Relaxed crystal structures

CsLuMnTe3 (Cmcm), relaxed in r2SCAN:
{"group": "Cmcm", "cell": {"a": 4.404, "b": 17.107, "c": 11.621}, "sites": [["Cs", "4c", 0, 0.2547, 0.25], ["Lu", "4a", 0, 0, 0], ["Mn", "4c", 0, 0.5374, 0.25], ["Te", "4c", 0, 0.9416, 0.25], ["Te", "8f", 0, 0.3815, 0.5517]]}

CsMnScTe3 (Cmcm), relaxed in r2SCAN:
{"group": "Cmcm", "cell": {"a": 4.319, "b": 17.123, "c": 11.387}, "sites": [["Cs", "4c", 0, 0.2532, 0.25], ["Sc", "4a", 0, 0, 0], ["Mn", "4c", 0, 0.5367, 0.25], ["Te", "4c", 0, 0.941, 0.25], ["Te", "8f", 0, 0.3846, 0.5474]]}

CsCoScTe3 (Cmcm), relaxed in r2SCAN:
{"group": "Cmcm", "cell": {"a": 4.24, "b": 17.136, "c": 11.187}, "sites": [["Cs", "4c", 0, 0.255, 0.25], ["Sc", "4a", 0, 0, 0], ["Co", "4c", 0, 0.5337, 0.25], ["Te", "4c", 0, 0.9438, 0.25], ["Te", "8f", 0, 0.3858, 0.5552]]}

CsMgFeTe3 (Cmcm), relaxed in r2SCAN:
{"group": "Cmcm", "cell": {"a": 4.285, "b": 17.139, "c": 11.452}, "sites": [["Cs", "4c", 0, 0.2565, 0.25], ["Mg", "4a", 0, 0, 0], ["Fe", "4c", 0, 0.5369, 0.25], ["Te", "4c", 0, 0.947, 0.25], ["Te", "8f", 0, 0.3854, 0.5595]]}

LiBaFeTe3 (Cmcm), relaxed in r2SCAN:
{"group": "Cmcm", "cell": {"a": 4.464, "b": 15.016, "c": 11.047}, "sites": [["Ba", "4c", 0, 0.2564, 0.25], ["Li", "4a", 0, 0, 0], ["Fe", "4c", 0, 0.5406, 0.25], ["Te", "4c", 0, 0.9455, 0.25], ["Te", "8f", 0, 0.3618, 0.5619]]}

CsFeZrTe3 (Cmcm), relaxed in r2SCAN:
{"group": "Cmcm", "cell": {"a": 4.12, "b": 17.638, "c": 10.909}, "sites": [["Cs", "4c", 0, 0.2536, 0.25], ["Zr", "4a", 0, 0, 0], ["Fe", "4c", 0, 0.5295, 0.25], ["Te", "4c", 0, 0.9357, 0.25], ["Te", "8f", 0, 0.3854, 0.5556]]}

CsCaFeTe3 (Cmcm), relaxed in r2SCAN:
{"group": "Cmcm", "cell": {"a": 4.441, "b": 17.068, "c": 12.04}, "sites": [["Cs", "4c", 0, 0.2624, 0.25], ["Ca", "4a", 0, 0, 0], ["Fe", "4c", 0, 0.5413, 0.25], ["Te", "4c", 0, 0.952, 0.25], ["Te", "8f", 0, 0.3771, 0.5722]]}

CsNiScTe3 (Cmcm), relaxed in r2SCAN:
{"group": "Cmcm", "cell": {"a": 4.16, "b": 16.867, "c": 11.377}, "sites": [["Cs", "4c", 0, 0.2597, 0.25], ["Sc", "4a", 0, 0, 0], ["Ni", "4c", 0, 0.5474, 0.25], ["Te", "4c", 0, 0.9548, 0.25], ["Te", "8f", 0, 0.3826, 0.5501]]}

KMgFeTe3 (Cmcm), relaxed in r2SCAN:
{"group": "Cmcm", "cell": {"a": 4.255, "b": 15.673, "c": 11.402}, "sites": [["K", "4c", 0, 0.251, 0.25], ["Mg", "4a", 0, 0, 0], ["Fe", "4c", 0, 0.536, 0.25], ["Te", "4c", 0, 0.9368, 0.25], ["Te", "8f", 0, 0.3754, 0.5619]]}

KMnFeTe3 (Cmcm), relaxed in r2SCAN:
{"group": "Cmcm", "cell": {"a": 4.208, "b": 15.746, "c": 10.931}, "sites": [["K", "4c", 0, 0.2503, 0.25], ["Mn", "4a", 0, 0, 0], ["Fe", "4c", 0, 0.5375, 0.25], ["Te", "4c", 0, 0.9353, 0.25], ["Te", "8f", 0, 0.3776, 0.5523]]}

BaMn2Te3 (Cmcm), relaxed in r2SCAN:
{"group": "Cmcm", "cell": {"a": 4.469, "b": 15.116, "c": 10.974}, "sites": [["Ba", "4c", 0, 0.245, 0.25], ["Mn", "4a", 0, 0, 0], ["Mn", "4c", 0, 0.5291, 0.25], ["Te", "4c", 0, 0.927, 0.25], ["Te", "8f", 0, 0.3693, 0.5508]]}
